Relaxed structures: Pbca PdSe2(001) on P-4m2 AlInAs2(001) [zincblende (100)]

1 cell of PdSe2(001) on 2 of AlInAs2(001), with [010] along [110]; the film is strained by +1.4% and −0.8% in the plane and −0.6% along its normal. The learned potential PET-MAD placed the film on the substrate, for up to three pairs of terminations. DFT then relaxed up to 6 Å on each side of the interface, with the rest of the substrate held and the rest of the film rigid, and the same atoms of each slab alone.

The interface (8 Al, 16 As, 8 In, 12 Pd and 24 Se atoms), relaxed in r2SCAN+rVV10:
68
Lattice="4.1398 4.1398 0 -4.1398 4.1398 0 0 0 57.6" pbc="T T F"
In -0.003 0.006 6.855
As 0 2.473 7.054
As 0.002 5.818 7.055
Al -2.069 6.206 8.482
Al 2.068 6.207 8.484
As -2.086 4.137 9.857
As 2.087 4.136 9.856
In 0 0 11.453
In 0 4.14 11.453
As 0 2.07 13.054
As 0 6.21 13.054
Al -2.07 2.07 14.403
Al 2.07 2.07 14.403
As -2.07 4.14 15.751
As 2.07 4.14 15.751
In 0 0 17.352
In 0 4.14 17.352
As 0 2.07 18.953
As 0 6.21 18.953
Al -2.07 2.07 20.301
Al 2.07 2.07 20.301
As -2.07 4.14 21.649
As 2.07 4.14 21.649
In 0 0 23.25
In 0 4.14 23.25
As 0.012 6.195 24.843
As 0.011 2.084 24.856
Al -2.044 6.234 26.209
Al 2.074 6.16 26.207
As -2.39 4.134 27.561
As 2.438 4.137 27.636
In 0.02 4.072 28.384
Se 1.031 1.525 30.086
Se 0.108 6.64 30.186
Pd -0.991 4.588 30.946
Pd 3.121 4.571 30.865
Se -2.097 2.494 31.613
Se 1.074 3.468 31.676
Se -0.091 0.384 33.967
Se -1.039 5.466 33.966
Pd 1.018 2.439 34.679
Pd 1.017 6.58 34.675
Se -1.063 3.55 35.391
Se 2.135 4.488 35.393
Se 1.003 1.486 37.814
Se 0.062 6.561 37.808
Pd -1.054 4.514 38.527
Pd 3.086 4.512 38.526
Se -2.171 2.464 39.243
Se 1.025 3.403 39.244
Se -0.098 0.392 41.657
Se -1.042 5.466 41.661
Pd 1.018 2.439 42.376
Pd 1.017 6.58 42.373
Se -1.063 3.55 43.089
Se 2.135 4.488 43.091
Se 1.003 1.486 45.511
Se 0.062 6.561 45.505
Pd -1.054 4.514 46.224
Pd 3.086 4.512 46.224
Se -2.175 2.453 46.921
Se 1.027 3.393 46.922
Se -0.089 0.397 49.288
Se -1.023 5.469 49.287
Pd 1.024 2.478 49.939
Pd 1.058 6.582 49.938
Se -1.058 3.574 50.718
Se 2.155 4.502 50.717

The strained slab of Pbca PdSe2(001) alone (12 Pd and 24 Se atoms), relaxed in r2SCAN+rVV10:
36
Lattice="4.1398 4.1398 0 -4.1398 4.1398 0 0 0 33.6" pbc="T T F"
Se 1.03 1.465 6.517
Se 0.08 6.554 6.517
Pd -1.031 4.525 7.293
Pd 3.141 4.494 7.293
Se -2.137 2.45 7.935
Se 1.065 3.388 7.934
Se -0.082 0.366 10.318
Se -1.023 5.447 10.319
Pd 1.03 2.42 11.028
Pd 1.029 6.561 11.025
Se -1.052 3.532 11.741
Se 2.146 4.47 11.742
Se 1.015 1.467 14.163
Se 0.074 6.542 14.157
Pd -1.042 4.495 14.876
Pd 3.097 4.493 14.876
Se -2.16 2.445 15.592
Se 1.037 3.384 15.593
Se -0.087 0.373 18.007
Se -1.03 5.448 18.01
Pd 1.03 2.42 18.726
Pd 1.029 6.561 18.722
Se -1.052 3.532 19.438
Se 2.146 4.47 19.44
Se 1.015 1.467 21.861
Se 0.074 6.542 21.855
Pd -1.042 4.495 22.574
Pd 3.097 4.493 22.573
Se -2.163 2.434 23.27
Se 1.039 3.374 23.272
Se -0.077 0.379 25.637
Se -1.011 5.45 25.637
Pd 1.036 2.459 26.288
Pd 1.069 6.563 26.288
Se -1.046 3.555 27.067
Se 2.167 4.483 27.066
